Relaxed surfaces of ZrTaN (P4/nmm)

Miller indices refer to the conventional cell with roughly a = 3.3 Å, c = 7.9 Å. A slab's termination, or an adsorbate's site, needn't be the most stable one. Unless it was free, the lattice is the bulk crystal's, which may come from another functional.

A (001) slab (2 N, 2 Ta and 2 Zr atoms), relaxed in r2SCAN:
6
Lattice="3.3396 0 0 0 3.3396 0 0 0 20.5854" pbc="T T F"
N 0.835 0.835 7.474
Zr 2.505 2.505 7.675
Ta 0.835 0.835 9.624
Ta 2.505 2.505 10.962
Zr 0.835 0.835 12.911
N 2.505 2.505 13.112

A (001) slab with CO added as an adsorbate (1 C, 8 N, 1 O, 8 Ta and 8 Zr atoms), relaxed in r2SCAN with the first 12 atoms held:
26
Lattice="6.6792 0 0 0 6.6792 0 0 0 20.5854" pbc="T T F"
N 0.835 0.835 6.224
N 4.175 0.835 6.224
N 0.835 4.175 6.224
N 4.175 4.175 6.224
Zr 2.505 2.505 6.425
Zr 5.844 2.505 6.425
Zr 2.505 5.844 6.425
Zr 5.844 5.844 6.425
Ta 0.835 0.835 8.374
Ta 4.175 0.835 8.374
Ta 0.835 4.175 8.374
Ta 4.175 4.175 8.374
Ta 2.497 2.513 9.714
Ta 5.852 2.513 9.713
Ta 2.496 5.836 9.714
Ta 5.852 5.836 9.713
Zr 0.834 0.835 11.671
Zr 4.175 0.834 11.677
Zr 0.835 4.173 11.724
Zr 4.175 4.175 11.671
N 2.534 2.475 11.848
N 5.814 2.473 11.846
N 2.535 5.874 11.848
N 5.812 5.875 11.847
C 0.837 4.14 14.044
O 0.844 4.109 15.184

A (001) slab with CO added as an adsorbate (1 C, 8 N, 1 O, 8 Ta and 8 Zr atoms), relaxed in r2SCAN with the first 12 atoms held:
26
Lattice="6.6792 0 0 0 6.6792 0 0 0 20.5854" pbc="T T F"
N 0.835 0.835 6.224
N 4.175 0.835 6.224
N 0.835 4.175 6.224
N 4.175 4.175 6.224
Zr 2.505 2.505 6.425
Zr 5.844 2.505 6.425
Zr 2.505 5.844 6.425
Zr 5.844 5.844 6.425
Ta 0.835 0.835 8.374
Ta 4.175 0.835 8.374
Ta 0.835 4.175 8.374
Ta 4.175 4.175 8.374
Ta 2.496 2.499 9.73
Ta 5.849 2.505 9.715
Ta 2.507 5.843 9.686
Ta 5.833 5.851 9.664
Zr 4.22 4.24 11.648
Zr 0.791 0.765 11.737
Zr 4.221 0.777 11.66
N 5.789 2.532 11.822
Zr 0.773 4.244 11.769
N 2.526 5.863 11.817
N 2.548 2.547 11.866
N 5.853 5.85 11.883
C 1.807 2.347 13.045
O 1.565 3.379 13.753
